Relaxed structures from a DFT study of these cases:
- bis(acetylacetonato)dioxomolybdenum adsorbed on bare Mo(110)
- the reaction MoO2(acac)2 → C10H13MoO6* + H* (by C-H scission; MoO2(acac)2 = bis(acetylacetonato)dioxomolybdenum) on bare Mo(110)
- the reaction MoO2(acac)2 → MoO(acac)2* + O* (MoO2(acac)2 = bis(acetylacetonato)dioxomolybdenum) on bare Mo(110)

They can include metastable forms and reference structures, such as a clean host or a free molecule. Learned potentials proposed many of the starting structures, and made any amorphous part.

A slab (C10H14Mo89O6), relaxed in r2SCAN+rVV10 with the first 44 atoms held:
119
Lattice="12.9631 0 0 -6.1003 11.8623 0 0 0 30" pbc="T T F"
Mo 6.482 0 6
Mo 9.15 0.539 6
Mo 11.819 1.078 6
Mo 1.525 1.618 6
Mo 4.194 2.157 6
Mo 6.863 2.696 6
Mo 9.532 3.235 6
Mo -0.762 3.774 6
Mo 1.906 4.314 6
Mo 4.575 4.853 6
Mo 7.244 5.392 6
Mo -3.05 5.931 6
Mo -0.381 6.47 6
Mo 2.288 7.01 6
Mo 4.956 7.549 6
Mo 7.625 8.088 6
Mo -2.669 8.627 6
Mo 0 9.166 6
Mo 2.669 9.706 6
Mo 5.338 10.245 6
Mo -4.956 10.784 6
Mo -2.288 11.323 6
Mo 0 0 8.223
Mo 2.669 0.539 8.223
Mo 5.338 1.078 8.223
Mo 8.007 1.618 8.223
Mo 10.676 2.157 8.223
Mo 0.381 2.696 8.223
Mo 3.05 3.235 8.223
Mo 5.719 3.774 8.223
Mo 8.388 4.314 8.223
Mo -1.906 4.853 8.223
Mo 0.763 5.392 8.223
Mo 3.431 5.931 8.223
Mo 6.1 6.47 8.223
Mo 8.769 7.01 8.223
Mo -1.525 7.549 8.223
Mo 1.144 8.088 8.223
Mo 3.813 8.627 8.223
Mo 6.482 9.166 8.223
Mo -3.813 9.706 8.223
Mo -1.144 10.245 8.223
Mo 1.525 10.784 8.223
Mo 4.194 11.323 8.223
Mo 9.167 0.551 10.438
Mo 1.53 1.623 10.438
Mo 6.868 2.688 10.447
Mo 4.58 4.84 10.413
Mo 7.271 5.388 10.44
Mo -3.043 5.947 10.444
Mo -0.008 9.17 10.438
Mo 2.645 9.714 10.426
Mo 6.484 0.005 10.454
Mo 11.816 1.091 10.462
Mo 4.192 2.154 10.452
Mo 9.542 3.237 10.463
Mo -0.751 3.798 10.47
Mo 1.922 4.325 10.452
Mo -0.375 6.498 10.451
Mo 2.267 6.988 10.451
Mo 4.955 7.537 10.474
Mo 7.627 8.082 10.488
Mo -2.672 8.622 10.469
Mo 5.334 10.249 10.466
Mo -4.965 10.784 10.46
Mo -2.282 11.325 10.452
Mo 3.068 3.218 12.549
Mo 8.405 4.294 12.543
Mo 3.736 8.595 12.539
Mo 1.516 10.813 12.532
Mo 0.079 0.053 12.557
Mo 2.691 0.566 12.611
Mo 5.338 1.062 12.587
Mo 8.032 1.59 12.589
Mo 10.685 2.133 12.609
Mo 0.391 2.736 12.623
Mo 5.745 3.757 12.576
Mo -1.925 4.91 12.61
Mo 6.047 6.359 12.591
Mo -1.57 7.565 12.563
Mo -3.765 9.781 12.566
Mo -1.121 10.273 12.601
Mo 0.797 5.41 12.694
Mo 3.45 5.912 12.705
Mo 8.731 7.072 12.7
Mo 1.184 8.102 12.738
Mo 4.258 11.338 12.659
Mo 6.496 9.195 12.806
H -1.226 3.315 13.707
O 7.092 7.47 13.926
O 4.752 9.763 13.884
O 3.328 6.181 14.738
Mo 5.103 7.859 14.749
C 1.996 6.429 14.783
C 1.103 5.31 14.931
C 1.528 7.786 15.029
H 0.463 7.873 15.242
H 1.585 4.395 15.262
H 0.164 5.529 15.432
C 2.328 8.731 15.718
O 6.355 9.109 15.792
O 3.575 8.6 15.935
O 5.643 6.363 16.02
H -4.209 10.21 16.043
H 2.219 10.836 15.99
H 0.634 10.027 16.059
C 1.687 9.942 16.322
H 7.255 4.298 16.413
C 7.331 8.726 16.537
C 6.726 6.32 16.704
C 7.563 7.414 16.95
C -4.708 9.829 16.942
C 7.055 4.971 17.254
H 1.796 9.889 17.409
H -5.284 10.659 17.354
H 8.433 7.239 17.567
H -3.957 9.501 17.658
H 6.189 4.568 17.782
H 7.92 4.988 17.913

A slab (C10H14Mo89O6), relaxed in r2SCAN+rVV10 with the first 44 atoms held:
119
Lattice="12.9631 0 0 -6.1003 11.8623 0 0 0 30" pbc="T T F"
Mo 6.482 0 6
Mo 9.15 0.539 6
Mo 11.819 1.078 6
Mo 1.525 1.618 6
Mo 4.194 2.157 6
Mo 6.863 2.696 6
Mo 9.532 3.235 6
Mo -0.762 3.774 6
Mo 1.906 4.314 6
Mo 4.575 4.853 6
Mo 7.244 5.392 6
Mo -3.05 5.931 6
Mo -0.381 6.47 6
Mo 2.288 7.01 6
Mo 4.957 7.549 6
Mo 7.625 8.088 6
Mo -2.669 8.627 6
Mo 0 9.166 6
Mo 2.669 9.706 6
Mo 5.338 10.245 6
Mo -4.957 10.784 6
Mo -2.288 11.323 6
Mo 0 0 8.223
Mo 2.669 0.539 8.223
Mo 5.338 1.078 8.223
Mo 8.007 1.618 8.223
Mo 10.676 2.157 8.223
Mo 0.381 2.696 8.223
Mo 3.05 3.235 8.223
Mo 5.719 3.774 8.223
Mo 8.388 4.314 8.223
Mo -1.906 4.853 8.223
Mo 0.763 5.392 8.223
Mo 3.431 5.931 8.223
Mo 6.1 6.47 8.223
Mo 8.769 7.01 8.223
Mo -1.525 7.549 8.223
Mo 1.144 8.088 8.223
Mo 3.813 8.627 8.223
Mo 6.482 9.166 8.223
Mo -3.813 9.706 8.223
Mo -1.144 10.245 8.223
Mo 1.525 10.784 8.223
Mo 4.194 11.323 8.223
Mo 9.535 3.239 10.446
Mo -0.763 3.767 10.442
Mo 1.893 4.318 10.427
Mo 9.908 5.907 10.424
Mo -0.396 6.478 10.431
Mo 2.267 7.034 10.435
Mo -2.674 8.639 10.447
Mo 0.002 9.175 10.445
Mo 2.662 9.723 10.437
Mo -2.284 11.32 10.437
Mo 0.385 11.851 10.445
Mo 9.167 0.538 10.46
Mo 11.825 1.077 10.457
Mo 1.546 1.621 10.462
Mo 4.209 2.158 10.488
Mo 6.892 2.683 10.459
Mo 4.54 4.808 10.491
Mo 7.227 5.373 10.49
Mo 4.923 7.563 10.455
Mo 7.59 8.082 10.474
Mo 5.327 10.246 10.455
Mo -4.958 10.779 10.454
Mo 8.074 1.607 12.527
Mo 1.153 8.12 12.542
Mo 2.655 0.491 12.593
Mo 5.314 0.989 12.635
Mo 10.671 2.177 12.592
Mo 0.402 2.717 12.596
Mo -1.931 4.858 12.551
Mo 0.682 5.374 12.576
Mo 3.17 5.91 12.641
Mo 5.888 6.32 12.638
Mo 8.879 7.04 12.606
Mo -1.481 7.557 12.581
Mo -3.759 9.734 12.647
Mo -1.131 10.231 12.579
Mo 1.569 10.755 12.573
Mo 4.24 11.3 12.574
Mo 6.859 11.859 12.586
Mo 5.795 3.599 12.68
Mo 3.899 8.626 12.67
Mo 6.526 9.176 12.69
Mo 2.956 3.209 12.797
Mo 8.38 4.425 12.795
O 5.468 7.999 13.998
O 8.107 8.505 13.984
O 5.358 4.941 14.271
O 5.512 2.211 14.358
C 3.969 4.729 14.5
Mo 7.227 6.705 14.536
H 3.09 6.804 14.504
C 4.234 2.212 14.844
C 3.544 3.431 14.99
O 8.139 4.857 14.995
C 3.354 5.922 15.178
H 4.284 0.129 15.404
H 7.974 2.167 15.385
H 9.619 2.784 15.512
H 2.657 3.411 15.613
H 2.428 5.668 15.689
C 3.907 1.08 15.779
H 2.83 0.995 15.931
H 4.083 6.371 15.859
C 8.643 2.776 16.008
C 8.104 4.157 16.097
O 6.669 6.694 16.536
H 4.383 1.282 16.746
H 8.723 2.31 16.988
C 7.585 4.644 17.292
C 6.902 5.852 17.471
H 7.664 3.992 18.15
H 5.26 6.324 18.735
C 6.344 6.213 18.813
H 6.739 7.185 19.117
H 6.578 5.472 19.573
